Computed properties of Mg2Hg2ZnTe5 (I-4m2)

Mg2Hg2ZnTe5 was built from Cd2Hg2ZnTe5 (I-4m2; itself a constructed crystal) by replacing Cd by Mg.

VASP relaxed the cell in PBEsol, with PBE PAW potentials (Mg, Zn, Te, Hg), a 450 eV cutoff, Gaussian smearing of 0.02 eV. That geometry also served for the hybrid HSE06 (VASP). A copy was also relaxed with the machine-learned potential MACE-MPA-0.

Computing times, on virtual CPUs of a shared Intel Xeon server
Method | k-points | One run
PBEsol (VASP) | 5×5×5 | 1.8 min on 1 CPU
r2SCAN (VASP) | 5×5×5 | 4.3 min on 2 CPUs
mTASK (VASP) | 5×5×5 | 9 min on 1 CPU
B3PW91 (VASP) | 3×3×3 | 2.4 min on 8 CPUs
HSE06 (VASP) | 3×3×3 | 2.2 min on 8 CPUs
MACE-MPA-0 | n/a | under 1 s on 1 CPU
One run is the wall time to compute the 10-atom cell from scratch, at fixed geometry with those k-points, plus any analysis of its bands, orbitals and charges, which differs between methods.

Spin-orbit coupling is left out of the properties listed below, though the crystal holds Hg and Te.

Property | Method and value
Band gap (eV) | PBEsol gives 0.51, HSE06 gives 1.37
Formation energy (eV/atom) | PBEsol gives −0.445, MACE-MPA-0 gives −0.516
Volume per atom (Å³) | PBEsol gives 32.78, MACE-MPA-0 gives 34.67
Bulk modulus (GPa) | PBEsol gives 41, MACE-MPA-0 gives 36
Harmonic-mean electron mass (m_e) | PBEsol gives 0.060
Harmonic-mean hole mass (m_e) | PBEsol gives 0.16

In PBEsol the gap is direct; the valence edge is mainly Te p. mTASK in the program VASP disagrees on the harmonic-mean electron mass, giving 0.171 m_e.

At 0 K, PBEsol finds no imaginary vibration at the zone centre.

The crystal is tetragonal (I-4m2). Its primitive cell in POSCAR format:
Mg2Hg2ZnTe5
1.0
0 -4.5301 0
-4.5301 0 0
2.2651 -2.2651 -15.9721
Zn Mg Te Hg
1 2 5 2
Direct
0 0 0
0.4046 0.5954 0.1908
0.5954 0.4046 0.8092
0.25 0.25 0.5
0.0446 0.4554 0.9109
0.4554 0.0446 0.0891
0.6457 0.8543 0.7087
0.8543 0.6457 0.2913
0.198 0.802 0.6039
0.802 0.198 0.3961